Relaxed surfaces of ZrCe2N3 (P-3m1)

Miller indices refer to the conventional cell with roughly a = 3.4 Å, c = 8.6 Å. A slab's termination, or an adsorbate's site, needn't be the most stable one. Unless it was free, the lattice is the bulk crystal's, which may come from another functional.

A (10-12) slab with N added as an adsorbate (Ce16N25Zr8, net moment 0.1 μB), relaxed in r2SCAN with the first 24 atoms held:
49
Lattice="6.8079 0 0 0 10.5069 0 0 0 23.1611" pbc="T T F"
Ce 1.702 5.157 6.545
Ce 5.106 5.157 6.545
N 0 3.206 6.74
N 3.404 3.206 6.74
N 0 7.003 6.668
N 3.404 7.003 6.668
Ce 1.702 8.822 6.656
Ce 5.106 8.822 6.656
N 0 0.139 6.856
N 3.404 0.139 6.856
Zr 1.702 1.689 6.952
Zr 5.106 1.689 6.952
N 1.702 5.26 8.909
N 5.106 5.26 8.909
N 1.702 1.581 9.026
N 5.106 1.581 9.026
Ce 0 7.049 9.081
Ce 3.404 7.049 9.081
N 1.702 8.95 9.134
N 5.106 8.95 9.134
Ce 0 3.499 9.16
Ce 3.404 3.499 9.16
Zr 0 10.489 9.184
Zr 3.404 10.489 9.184
Ce 5.106 1.788 11.549
Ce 1.702 5.334 11.51
Ce 5.106 5.343 11.504
Zr 1.702 8.865 11.491
Zr 5.106 8.861 11.487
N 3.406 10.4 11.538
N 6.806 10.4 11.538
Ce 1.702 1.788 11.592
N 0.008 3.591 11.735
N 3.397 3.591 11.735
N 0.002 7.262 11.65
N 3.403 7.262 11.65
Zr 0.002 7.153 13.721
Zr 3.403 7.153 13.721
N 5.107 1.832 13.754
N 1.703 8.709 13.826
N 5.106 8.695 13.807
N 1.703 5.613 13.925
N 5.106 5.631 13.913
N 1.703 1.833 13.971
Ce 3.423 0.031 14.088
Ce 6.79 0.031 14.088
Ce 3.419 3.666 14.161
Ce 6.794 3.666 14.161
N 5.108 1.82 15.106
